Relaxed structures from a DFT study of interstitial H near the interface of Si3N4 on the polar faces of Al0.25Ga0.75N

They can include metastable forms and reference structures, such as a clean host or a free molecule. Learned potentials proposed many of the starting structures, and made any amorphous part.

A periodic cell (Al20Ga55H22N146Si50, charge -1), relaxed in r2SCAN:
293
Lattice="11.4786 0 0 -0.4415 11.4701 0 -0.3003 -0.2072 23.7841" pbc="T T T"
H 7.247 10.323 0.013
N 10.19 1.205 0.469
N 0.036 6.634 0.537
N 9.168 4.411 0.677
N 6.984 1.983 0.77
N 3.826 2.719 0.83
N 0.743 3.524 0.833
N 6.085 5.03 0.764
N 2.117 8.901 0.827
N 10.552 9.683 0.808
N 4.297 11.083 0.772
N 1.627 0.419 0.928
N 3.095 5.807 0.93
N 8.295 7.372 0.91
N 5.236 8.044 0.898
N 7.458 10.426 0.995
Ga 8.733 2.501 1.241
Al 0.397 1.68 1.348
Ga 10.131 7.86 1.324
Al 9.239 10.971 1.304
Ga 6.529 0.283 1.421
Ga 3.349 0.896 1.428
Ga 5.683 3.19 1.393
Ga 10.944 4.874 1.396
Ga 7.829 5.575 1.443
Al 4.756 6.271 1.442
Ga 1.785 7.051 1.367
Al 0.83 10.191 1.4
Ga 2.573 4.101 1.451
Ga 6.979 8.635 1.535
Ga 3.893 9.333 1.484
N 8.779 2.517 3.247
N 9.215 10.939 3.219
N 0.346 1.754 3.259
N 5.654 3.321 3.347
N 10.953 4.846 3.303
N 10.092 7.842 3.279
N 0.849 10.077 3.308
N 6.517 0.209 3.363
N 3.48 0.953 3.369
N 2.566 4.055 3.394
N 7.816 5.548 3.362
N 4.815 6.328 3.359
N 1.726 7.112 3.358
N 6.939 8.614 3.44
N 3.887 9.32 3.405
Ga 1.674 0.447 3.913
Ga 10.086 1.242 3.938
Ga 6.987 2.014 3.937
Al 3.032 5.828 3.919
Ga 10.534 9.649 3.922
Ga 3.895 2.751 3.981
Ga 0.792 3.518 3.959
Ga 9.191 4.288 3.954
Al 6.078 5.056 3.969
Ga -0.044 6.61 3.985
Ga 8.323 7.343 3.976
Al 5.206 8.078 4.005
Al 2.126 8.857 3.985
Ga 7.443 10.436 3.966
Ga 4.333 11.144 4.027
N 6.097 5.039 5.848
N 2.987 5.838 5.835
N 1.681 0.464 5.876
N 10.082 1.227 5.886
N 6.975 1.956 5.901
N 3.889 2.741 5.915
N 0.755 3.543 5.905
N 9.24 4.301 5.9
N -0.044 6.557 5.928
N 8.326 7.357 5.907
N 5.182 8.128 5.877
N 2.15 8.853 5.879
N 10.516 9.649 5.867
N 7.406 10.456 5.913
N 4.358 11.126 5.97
Al 6.53 0.21 6.538
Ga 8.748 2.5 6.519
Ga 5.656 3.261 6.541
Ga 2.555 4.036 6.505
Al 10.971 4.805 6.528
Ga 7.858 5.557 6.507
Ga 4.764 6.318 6.512
Al 1.708 7.093 6.48
Ga 10.104 7.87 6.538
Ga 6.966 8.641 6.504
Al 3.882 9.363 6.516
Ga 0.812 10.149 6.535
Ga 9.195 10.915 6.542
Ga 3.443 0.956 6.565
Ga 0.37 1.738 6.556
N 6.514 0.212 8.438
N 2.593 3.968 8.445
N 10.982 4.796 8.42
N 7.809 5.553 8.438
N 1.717 7.092 8.354
N 6.939 8.623 8.438
N 3.91 9.321 8.392
N 3.41 0.983 8.521
N 0.397 1.699 8.518
N 8.742 2.506 8.456
N 5.615 3.285 8.493
N 4.816 6.313 8.455
N 10.101 7.905 8.474
N 0.815 10.203 8.487
N 9.191 10.915 8.488
Ga 9.188 4.318 9.043
Ga 3.005 5.782 9.045
Ga 8.307 7.359 9.028
Al 5.21 8.088 9.03
Ga 10.07 1.235 9.111
Ga 6.963 1.995 9.102
Al 3.884 2.738 9.102
Ga 0.829 3.513 9.135
Al 6.082 5.04 9.076
Ga -0.026 6.609 9.057
Ga 2.129 8.867 9.085
Ga 7.408 10.405 9.089
Ga 4.287 11.105 9.099
Al 1.698 0.452 9.163
Ga 10.543 9.693 9.187
N 2.926 5.715 10.937
N 8.349 7.381 10.934
N 5.236 8.095 10.894
N 3.897 2.72 10.998
N 9.185 4.325 10.963
N 6.089 5.019 10.966
N 0.03 6.657 10.974
N 2.097 8.871 11
N 7.413 10.415 11.047
N 4.237 10.994 11.033
N 1.66 0.468 11.082
N 10.047 1.298 11.053
N 7.023 1.978 11.067
N 0.791 3.48 11.132
N 10.526 9.762 11.201
Ga 10.975 4.891 11.527
Ga 6.427 0.15 11.591
Al 8.77 2.587 11.581
Ga 5.651 3.239 11.623
Ga 7.825 5.628 11.593
Ga 4.662 6.325 11.6
Ga 10.121 7.893 11.606
Ga 6.975 8.594 11.565
Ga 3.465 0.926 11.716
Al 0.329 1.705 11.654
Al 1.812 7.091 11.722
Al 3.863 9.135 11.682
Ga 9.108 11.027 11.749
Ga 2.596 4.014 11.762
Ga 0.914 10.128 11.834
H 3.364 7.466 12.32
H 0.208 1.509 13.235
H 3.675 1.111 13.291
N 6.114 0.057 13.433
N 8.938 2.953 13.39
N 10.791 5.213 13.459
N 8.079 5.783 13.508
N 5.057 6.128 13.49
N 9.993 7.834 13.504
N 6.994 8.309 13.465
N 2.968 4.295 13.649
N 1.379 7.165 13.595
N 5.581 3.153 13.739
N 4.129 8.819 13.686
N 9.024 0.01 13.809
N 1.581 9.839 13.802
H 6.558 3.41 13.93
H -0.011 4.552 13.867
Si 9.151 4.576 13.933
Si 8.4 7.429 14.008
Si -0.216 6.858 14.127
Si 5.502 7.653 14.071
H 4.357 9.718 14.135
Si 4.572 4.681 14.215
H 0.452 2.661 14.292
Si 2.415 8.356 14.311
H 9.325 10.982 14.352
Si 5.631 1.374 14.463
Si 6.964 11.2 14.493
Si 8.846 1.733 14.572
N 0.564 3.397 15.004
Si 2.184 3.916 15.109
Si 0.904 10.605 15.097
N 7.276 1.4 15.179
N 1.532 0.809 15.377
N 10.677 10.654 15.533
N 9.209 4.324 15.604
N 3.372 2.75 15.712
N 8.473 7.872 15.723
N 4.67 0.482 15.781
N 10.108 1.845 15.772
N 5.71 7.655 15.789
N 6.593 10.19 15.799
N -0.392 6.794 15.884
Si 10.627 3.467 16.024
N 4.709 4.847 15.957
N 2.814 8.046 16.029
Si -0.09 0.813 16.131
Si 3.029 1.187 16.14
H 9.053 5.122 16.206
N 1.952 5.261 16.252
Si 7.046 8.601 16.306
Si 4.538 3.357 16.843
Si 9.806 7.591 16.757
Si 4.381 7.938 16.762
N 1.29 10.03 16.75
Si 5.272 10.876 16.783
H 6.427 2.083 16.933
Si 0.502 5.761 17.005
Si 3.444 5.407 17.057
Si -0.359 10.203 17.149
Si 2.513 9.168 17.448
N 4.251 9.589 17.399
N 11.076 4.215 17.472
N 5.7 2.382 17.591
H 6.807 6.055 17.702
N 2.598 1.359 17.791
N 10.307 8.924 17.802
N -0.141 0.32 17.863
N 6.862 0.133 18.042
N 9.396 6.443 17.954
N 4.059 6.708 17.967
N 7.097 8.78 18.021
N 3.492 4.015 18.063
H 2.036 0.622 18.19
H 8.765 2.138 18.466
N 0.607 6.749 18.452
Si 7.926 5.998 18.655
Si 7.377 10.371 18.744
Si 2.667 2.742 18.791
Si 10.062 3.892 18.904
Si 5.923 1.287 19.012
N 9.641 2.21 18.98
N 8.352 4.433 19.2
Si 10.567 6.518 19.231
N 2.108 8.855 19.194
Si 10.365 0.691 19.273
N 8.982 10.679 19.37
Si 10.115 9.304 19.5
Si 6.505 8.136 19.577
Si 4.274 6.286 19.68
N 4.98 -0.05 19.815
N 1.29 3.034 19.822
Si 1.607 7.274 19.798
N 10.924 4.982 19.938
N 3.798 2.317 19.99
N 5.426 4.912 20.027
N 2.565 5.867 20.14
N 7.498 6.869 20.11
N 4.897 7.933 20.134
N 6.394 2.485 20.239
N 9.903 7.779 20.179
N 6.64 9.765 20.18
Si 7.107 4.051 20.296
N 2.14 0.325 20.366
Si 1.718 10.07 20.436
Si 1.122 4.66 20.469
N -0.026 9.894 20.464
Si 4.889 3.38 20.613
Si 3.772 0.753 20.65
Si 4.783 9.747 20.658
Si 1.125 1.604 20.906
N 10.985 0.944 20.998
H -0.386 10.709 20.977
Si 8.695 7.383 21.325
N 0.706 7.375 21.424
H 0.166 8.24 21.382
N 3.138 9.884 21.532
Si 7.26 10.103 21.776
N 8.364 0.292 22.014
N 7.345 4.328 22.036
N 0.771 4.834 22.184
N 9.544 6.036 22.218
N 8.207 8.756 22.18
N 4.069 0.95 22.331
N 4.503 3.657 22.27
N 5.53 10.158 22.266
H 7.561 0.834 22.358
Si 9.804 1.264 22.371
N 1.664 2.304 22.393
N 10.103 3.043 22.376
H 5.474 6.149 22.395
Si -0.165 6.247 22.502
Si 8.954 4.411 22.688
Si 5.762 4.757 22.796
Si 4.046 10.835 22.809
Si 3.418 2.421 22.895
Si 0.366 3.355 22.895
H 1.892 8.671 23.589
H 10.194 9.451 23.568
H 7.936 7.322 23.683
H 4.966 7.894 23.661

A periodic cell (Al20Ga55H22N146Si50, charge -1), relaxed in r2SCAN:
293
Lattice="11.4786 0 0 -0.4415 11.4701 0 -0.3003 -0.2072 23.7841" pbc="T T T"
H 7.267 10.331 0.016
N 10.203 1.199 0.479
N 0.046 6.628 0.547
N 9.179 4.407 0.675
N 6.998 1.981 0.784
N 3.841 2.717 0.832
N 0.754 3.518 0.843
N 6.098 5.027 0.758
N 2.132 8.898 0.833
N 10.569 9.681 0.814
N 4.317 11.08 0.781
N 1.643 0.416 0.949
N 3.107 5.805 0.945
N 8.308 7.372 0.911
N 5.249 8.042 0.9
N 7.474 10.425 1.001
Ga 8.751 2.497 1.234
Ga 10.144 7.856 1.323
Al 9.255 10.969 1.306
Ga 6.544 0.28 1.423
Ga 3.369 0.895 1.429
Al 0.409 1.677 1.353
Ga 5.696 3.191 1.389
Ga 2.584 4.095 1.449
Ga 10.955 4.871 1.395
Ga 7.841 5.572 1.435
Al 4.772 6.268 1.438
Ga 1.796 7.049 1.366
Al 0.846 10.186 1.406
Ga 6.993 8.634 1.531
Ga 3.908 9.331 1.488
N 8.796 2.516 3.247
N 9.232 10.938 3.226
N 0.363 1.755 3.269
N 10.968 4.846 3.308
N 10.106 7.844 3.285
N 0.866 10.075 3.317
N 6.534 0.208 3.37
N 3.498 0.955 3.377
N 5.669 3.323 3.351
N 2.582 4.057 3.398
N 7.83 5.548 3.36
N 4.832 6.33 3.362
N 1.742 7.114 3.364
N 6.953 8.614 3.441
N 3.903 9.32 3.414
Ga 1.69 0.445 3.911
Ga 10.101 1.243 3.936
Ga 7.004 2.016 3.928
Ga 9.205 4.287 3.946
Al 3.049 5.831 3.914
Ga 10.551 9.65 3.924
Ga 3.91 2.755 3.98
Ga 0.81 3.519 3.96
Al 6.093 5.058 3.969
Ga -0.027 6.611 3.981
Ga 8.335 7.343 3.969
Al 5.223 8.078 4.007
Al 2.143 8.856 3.99
Ga 7.461 10.434 3.964
Ga 4.35 11.144 4.029
N 3.006 5.848 5.838
N 1.698 0.462 5.883
N 10.1 1.229 5.887
N 6.993 1.959 5.9
N 3.903 2.752 5.921
N 0.78 3.548 5.914
N 9.254 4.301 5.895
N 6.11 5.045 5.854
N -0.025 6.561 5.929
N 8.337 7.36 5.905
N 5.198 8.13 5.886
N 2.17 8.854 5.89
N 10.539 9.653 5.875
N 7.426 10.456 5.916
N 4.375 11.13 5.979
Al 6.553 0.214 6.532
Ga 8.767 2.5 6.516
Ga 5.675 3.261 6.534
Ga 2.579 4.056 6.513
Al 10.984 4.807 6.513
Ga 7.877 5.558 6.498
Ga 4.779 6.322 6.519
Al 1.726 7.096 6.485
Ga 10.117 7.872 6.524
Ga 6.981 8.645 6.506
Al 3.9 9.367 6.52
Ga 0.837 10.147 6.544
Ga 9.214 10.919 6.54
Ga 3.459 0.966 6.557
Ga 0.388 1.74 6.551
N 6.542 0.216 8.434
N 10.987 4.802 8.401
N 7.829 5.553 8.432
N 1.73 7.095 8.372
N 6.948 8.628 8.449
N 3.93 9.331 8.405
N 3.428 1.005 8.515
N 0.419 1.708 8.517
N 8.763 2.502 8.457
N 5.637 3.285 8.49
N 2.625 4.015 8.466
N 4.832 6.319 8.477
N 10.107 7.905 8.46
N 0.851 10.194 8.511
N 9.213 10.92 8.488
Ga 9.204 4.313 9.036
Ga -0.034 6.607 9.03
Ga 8.317 7.36 9.019
Al 5.225 8.094 9.04
Ga 10.095 1.236 9.12
Ga 6.985 1.998 9.101
Al 3.902 2.761 9.101
Ga 0.848 3.538 9.102
Al 6.11 5.034 9.058
Ga 3.023 5.819 9.099
Ga 2.161 8.856 9.106
Ga 7.434 10.41 9.095
Ga 4.312 11.135 9.066
Al 1.721 0.461 9.159
Ga 10.558 9.687 9.174
N 6.128 5.001 10.949
N 8.34 7.38 10.924
N 5.209 8.093 10.925
N 3.902 2.768 10.997
N 9.198 4.312 10.957
N 2.966 5.847 11.046
N -0.009 6.65 10.951
N 4.263 11.051 11.002
N 1.688 0.473 11.075
N 10.082 1.3 11.071
N 7.043 1.978 11.068
N 0.829 3.537 11.064
N 2.189 8.805 11.058
N 7.439 10.413 11.055
N 10.551 9.736 11.159
Ga 10.974 4.874 11.532
Ga 6.466 0.164 11.604
Al 0.375 1.764 11.62
Al 8.788 2.579 11.599
Ga 5.668 3.227 11.644
Ga 7.861 5.621 11.593
Ga 4.783 6.274 11.571
Ga 10.099 7.899 11.602
Ga 6.983 8.597 11.578
Al 3.922 9.272 11.629
Ga 3.476 0.972 11.701
Al 1.676 7.087 11.7
Ga 2.595 4.059 11.786
Ga 0.933 10.116 11.828
Ga 9.155 11.02 11.773
H 0.335 1.909 13.174
H -0.341 11.296 13.24
H 3.747 1.13 13.291
N 6.052 -0.022 13.423
N 8.904 2.952 13.406
N 10.793 5.209 13.453
N 8.075 5.78 13.501
N 4.984 6.099 13.468
N 9.991 7.831 13.496
N 6.963 8.271 13.46
N 1.394 7.202 13.57
N 4.043 8.707 13.578
N 5.542 3.126 13.708
N 2.925 4.241 13.665
N 8.974 0.001 13.822
N 1.569 9.879 13.772
H -0.022 4.547 13.901
Si 9.142 4.574 13.947
H 6.511 3.353 13.956
Si 8.394 7.424 14.018
H 4.278 9.641 13.959
Si -0.207 6.855 14.125
Si 5.466 7.612 14.058
Si 4.529 4.63 14.207
H 0.396 2.707 14.298
Si 2.347 8.434 14.366
H 9.238 10.956 14.393
Si 5.503 1.3 14.452
Si 0.454 10.91 14.459
Si 6.91 11.182 14.496
Si 8.776 1.73 14.592
N 0.507 3.431 15.029
N 7.187 1.379 15.144
Si 2.156 3.838 15.14
N 1.371 0.852 15.314
N 9.187 4.343 15.616
N 10.644 10.594 15.59
N 3.311 2.612 15.708
N 8.475 7.864 15.723
N 4.603 0.382 15.783
N 10.031 1.841 15.792
N 5.67 7.637 15.768
N 6.575 10.159 15.793
N 4.68 4.745 15.935
N -0.368 6.794 15.873
Si 10.587 3.459 16.048
N 2.768 8.127 16.054
Si -0.19 0.783 16.192
Si 2.88 1.016 16.167
N 1.963 5.233 16.249
H 9.049 5.15 16.209
Si 7.031 8.573 16.303
Si 4.472 3.243 16.822
Si 9.847 7.633 16.754
Si 4.344 7.92 16.763
Si 5.258 10.832 16.792
H 6.388 2.02 16.911
Si 0.516 5.744 17.008
Si 3.458 5.35 17.054
N 1.513 10.363 17.068
Si -0.134 10.222 17.155
N 11.059 4.206 17.488
Si 2.562 9.243 17.546
N 4.319 9.527 17.471
N 5.666 2.312 17.576
H 6.83 6.055 17.693
N 2.516 1.375 17.806
N 10.459 8.932 17.781
N -0.18 0.33 17.872
N 9.419 6.471 17.941
N 4.061 6.665 17.947
N 6.874 0.101 18.038
N 7.12 8.748 18.016
N 3.485 3.971 18.054
H 2.101 0.589 18.282
H 8.74 2.141 18.538
N 0.641 6.714 18.462
Si 7.954 6.006 18.64
Si 7.396 10.341 18.738
Si 2.638 2.731 18.804
Si 10.066 3.88 18.927
Si 5.933 1.253 19
N 9.63 2.203 19.028
N 8.36 4.434 19.185
Si 10.59 6.514 19.223
Si 10.359 0.673 19.28
N 2.174 8.792 19.272
N 8.997 10.643 19.372
Si 10.167 9.296 19.464
Si 6.514 8.113 19.573
Si 4.28 6.264 19.671
N 4.985 -0.066 19.821
N 1.272 3.019 19.847
Si 1.634 7.238 19.821
N 3.778 2.306 20.004
N 5.433 4.896 20.016
N 10.925 4.98 19.953
N 7.519 6.857 20.106
N 4.911 7.902 20.136
N 6.396 2.474 20.215
N 2.582 5.825 20.159
N 9.923 7.779 20.164
N 6.647 9.742 20.177
Si 7.108 4.047 20.276
N 2.155 0.3 20.399
Si 1.123 4.644 20.483
N 0 9.875 20.466
Si 1.741 10.039 20.455
Si 4.892 3.363 20.598
Si 3.782 0.743 20.66
Si 4.795 9.724 20.665
Si 1.131 1.578 20.921
N 10.992 0.918 21.015
H -0.368 10.684 20.981
Si 8.718 7.38 21.313
N 0.717 7.352 21.439
H 0.184 8.222 21.382
N 3.162 9.868 21.562
Si 7.279 10.085 21.769
N 8.376 0.279 22.015
N 7.356 4.313 22.024
N 0.777 4.822 22.2
N 9.553 6.031 22.222
N 8.224 8.741 22.186
H 7.568 0.822 22.339
N 4.094 0.942 22.341
N 4.519 3.645 22.264
N 5.554 10.144 22.272
Si 9.816 1.251 22.366
N 1.673 2.286 22.409
N 10.113 3.031 22.383
H 5.484 6.14 22.388
Si -0.159 6.236 22.506
Si 8.964 4.404 22.679
Si 5.775 4.747 22.782
Si 4.071 10.826 22.812
Si 3.433 2.412 22.892
Si 0.375 3.341 22.901
H 1.91 8.673 23.595
H 10.212 9.448 23.574
H 7.955 7.329 23.683
H 4.978 7.898 23.664

A periodic cell (Al20Ga55H22N146Si50, net moment 1 μB), relaxed in r2SCAN:
293
Lattice="11.4786 0 0 -0.4415 11.4701 0 -0.3003 -0.2072 23.7841" pbc="T T T"
H 7.279 10.332 0.016
N 10.206 1.204 0.48
N 0.05 6.638 0.546
N 9.183 4.415 0.673
N 7.003 1.985 0.782
N 3.849 2.721 0.838
N 6.106 5.032 0.761
N 2.137 8.902 0.835
N 10.573 9.687 0.816
N 4.321 11.079 0.781
N 1.648 0.421 0.948
N 0.757 3.526 0.851
N 3.113 5.808 0.944
N 8.314 7.377 0.912
N 5.254 8.044 0.902
N 7.479 10.428 1.001
Ga 8.752 2.506 1.24
Ga 10.149 7.864 1.327
Al 9.259 10.972 1.311
Ga 6.55 0.284 1.424
Ga 3.374 0.897 1.432
Al 0.415 1.682 1.357
Ga 5.703 3.195 1.395
Ga 10.958 4.879 1.399
Ga 7.847 5.579 1.44
Al 4.777 6.271 1.441
Ga 1.803 7.052 1.369
Al 0.851 10.191 1.407
Ga 2.591 4.1 1.455
Ga 6.997 8.637 1.533
Ga 3.913 9.331 1.491
N 8.8 2.52 3.249
N 9.237 10.941 3.229
N 0.367 1.757 3.271
N 10.972 4.849 3.31
N 10.111 7.847 3.288
N 0.87 10.077 3.319
N 6.539 0.211 3.371
N 3.503 0.957 3.379
N 5.675 3.325 3.354
N 2.586 4.059 3.402
N 7.835 5.551 3.364
N 4.837 6.331 3.364
N 1.746 7.115 3.365
N 6.958 8.617 3.443
N 3.908 9.321 3.416
Ga 1.695 0.448 3.91
Ga 10.105 1.246 3.937
Ga 7.009 2.018 3.93
Ga 9.209 4.29 3.949
Al 3.054 5.832 3.915
Ga 10.556 9.653 3.925
Ga 3.915 2.757 3.98
Ga 0.814 3.522 3.96
Al 6.098 5.06 3.971
Ga -0.023 6.613 3.982
Ga 8.34 7.345 3.971
Al 5.227 8.079 4.007
Al 2.147 8.857 3.989
Ga 7.465 10.436 3.965
Ga 4.355 11.145 4.027
N 3.011 5.848 5.84
N 1.703 0.463 5.884
N 10.103 1.231 5.89
N 6.999 1.96 5.903
N 3.908 2.753 5.923
N 0.784 3.549 5.916
N 9.258 4.301 5.899
N 6.115 5.045 5.858
N -0.021 6.561 5.931
N 8.342 7.36 5.907
N 5.203 8.129 5.887
N 2.175 8.852 5.891
N 10.542 9.654 5.877
N 7.43 10.456 5.918
N 4.38 11.13 5.979
Al 6.557 0.215 6.528
Ga 3.465 0.966 6.549
Ga 0.392 1.74 6.546
Ga 8.771 2.501 6.517
Ga 5.68 3.261 6.534
Ga 2.583 4.056 6.509
Al 10.987 4.808 6.511
Ga 7.881 5.558 6.498
Ga 4.783 6.321 6.518
Al 1.73 7.094 6.482
Ga 10.12 7.871 6.52
Ga 6.985 8.643 6.502
Al 3.906 9.366 6.514
Ga 0.842 10.146 6.536
Ga 9.217 10.921 6.538
N 6.545 0.215 8.434
N 10.989 4.802 8.404
N 7.832 5.551 8.435
N 1.734 7.09 8.371
N 6.952 8.625 8.448
N 3.937 9.328 8.402
N 3.433 1.004 8.512
N 0.424 1.706 8.519
N 8.768 2.501 8.464
N 5.642 3.282 8.495
N 2.628 4.011 8.467
N 4.834 6.316 8.48
N 10.11 7.902 8.459
N 0.857 10.19 8.508
N 9.216 10.922 8.491
Ga 9.207 4.313 9.035
Ga -0.03 6.606 9.026
Ga 8.32 7.358 9.014
Al 5.229 8.089 9.035
Al 1.728 0.458 9.139
Ga 10.101 1.239 9.116
Ga 6.989 1.994 9.101
Al 3.906 2.758 9.094
Ga 0.85 3.538 9.092
Al 6.113 5.032 9.056
Ga 3.027 5.814 9.096
Ga 2.169 8.85 9.088
Ga 7.433 10.406 9.084
Ga 4.316 11.133 9.053
Ga 10.561 9.683 9.156
N 8.345 7.38 10.923
N 5.213 8.085 10.925
N 3.903 2.76 10.997
N 9.201 4.31 10.963
N 6.131 4.999 10.95
N 2.966 5.837 11.049
N -0.005 6.649 10.953
N 2.2 8.795 11.047
N 7.435 10.408 11.05
N 4.263 11.047 10.994
N 1.7 0.464 11.065
N 10.097 1.302 11.084
N 7.047 1.97 11.076
N 0.825 3.535 11.061
N 10.556 9.736 11.149
Ga 10.976 4.876 11.524
Ga 6.464 0.158 11.602
Al 0.396 1.763 11.598
Al 8.791 2.579 11.601
Ga 5.672 3.224 11.641
Ga 7.863 5.622 11.587
Ga 4.783 6.266 11.567
Ga 10.102 7.897 11.594
Ga 6.984 8.591 11.575
Al 3.931 9.268 11.619
Ga 3.489 0.967 11.675
Al 1.682 7.081 11.694
Ga 9.148 11.016 11.731
Ga 2.589 4.048 11.779
Ga 0.946 10.1 11.763
H 0.51 1.861 13.167
H -0.446 11.314 13.235
H 3.804 1.132 13.31
N 6.008 -0.07 13.415
N 8.911 2.951 13.414
N 10.807 5.208 13.461
N 8.087 5.79 13.496
N 4.959 6.087 13.473
N 10 7.841 13.495
N 6.958 8.263 13.46
N 1.398 7.223 13.567
N 4.035 8.71 13.577
N 5.506 3.116 13.69
N 2.893 4.197 13.669
N 8.93 0.014 13.819
N 1.546 9.909 13.752
H -0.006 4.548 13.891
Si 9.144 4.579 13.945
H 4.294 9.645 13.943
H 6.467 3.327 13.976
Si 8.4 7.431 14.015
Si -0.199 6.861 14.122
Si 5.46 7.599 14.054
Si 4.499 4.605 14.187
H 0.342 2.684 14.264
Si 5.401 1.259 14.418
Si 2.347 8.457 14.354
Si 0.389 10.907 14.383
H 9.185 10.954 14.36
Si 6.867 11.177 14.489
Si 8.706 1.734 14.589
N 0.479 3.345 15.046
N 7.117 1.374 15.115
Si 2.136 3.778 15.146
N 1.282 0.837 15.374
N 9.173 4.359 15.615
N 10.702 10.607 15.634
N 3.234 2.494 15.72
N 8.495 7.89 15.721
N 4.577 0.319 15.808
N 9.936 1.837 15.829
N 5.672 7.624 15.766
N 6.58 10.153 15.794
N 4.628 4.67 15.913
N -0.358 6.798 15.868
Si 10.547 3.453 16.059
N 2.755 8.171 16.057
N 1.943 5.198 16.232
H 9.052 5.175 16.202
Si 11.161 0.791 16.26
Si 2.856 0.859 16.3
Si 7.035 8.568 16.302
Si 9.876 7.654 16.75
Si 4.413 3.175 16.809
Si 4.343 7.904 16.76
Si 5.279 10.819 16.803
H 6.347 1.994 16.891
Si 3.442 5.32 17.039
Si 0.509 5.732 17.003
N 1.636 10.504 17.006
Si -0.036 10.272 17.197
N 11.045 4.199 17.487
Si 2.608 9.287 17.529
N 4.352 9.506 17.486
N 5.627 2.275 17.565
H 6.839 6.066 17.681
N 10.558 8.956 17.777
N -0.162 0.342 17.91
N 2.481 1.388 17.877
N 9.429 6.499 17.934
N 4.048 6.642 17.923
N 6.886 0.1 18.039
N 3.465 3.954 18.043
N 7.134 8.747 18.013
H 2.107 0.642 18.439
N 0.645 6.704 18.45
H 8.719 2.138 18.593
Si 7.962 6.019 18.631
Si 7.403 10.337 18.741
Si 2.623 2.757 18.843
Si 10.062 3.881 18.937
Si 5.934 1.25 18.996
N 9.63 2.201 19.038
N 8.362 4.442 19.17
Si 10.595 6.519 19.222
N 2.135 8.832 19.221
Si 10.352 0.677 19.331
N 9.006 10.639 19.364
Si 10.187 9.305 19.464
Si 6.515 8.113 19.57
Si 4.28 6.26 19.66
N 4.978 -0.057 19.812
Si 1.634 7.249 19.798
N 1.254 3.032 19.87
N 3.766 2.324 20.03
N 5.431 4.898 20.003
N 10.92 4.988 19.952
N 2.583 5.839 20.149
N 7.524 6.86 20.101
N 4.905 7.903 20.111
N 6.399 2.481 20.197
N 9.925 7.791 20.151
N 6.647 9.743 20.174
Si 7.11 4.059 20.267
N 2.154 0.31 20.42
Si 1.113 4.66 20.495
N 0.006 9.887 20.472
Si 1.744 10.053 20.465
Si 4.899 3.369 20.605
Si 3.786 0.755 20.67
Si 4.798 9.73 20.66
Si 1.131 1.589 20.948
N 10.994 0.917 21.036
H -0.368 10.677 21.01
Si 8.723 7.389 21.31
N 0.72 7.36 21.418
H 0.182 8.226 21.365
N 3.165 9.865 21.55
Si 7.28 10.092 21.77
N 8.376 0.287 22.01
N 7.364 4.32 22.015
N 0.779 4.835 22.206
N 9.559 6.043 22.217
N 8.231 8.752 22.177
H 7.564 0.832 22.326
N 4.1 0.943 22.346
N 4.535 3.648 22.27
N 5.553 10.145 22.264
Si 9.812 1.259 22.39
N 1.681 2.298 22.423
N 10.121 3.039 22.384
H 5.495 6.143 22.385
Si -0.154 6.25 22.51
Si 8.969 4.413 22.678
Si 5.786 4.753 22.79
Si 4.074 10.826 22.817
Si 3.444 2.418 22.9
Si 0.38 3.353 22.912
H 1.915 8.674 23.597
H 10.215 9.455 23.576
H 7.961 7.327 23.684
H 4.982 7.897 23.665
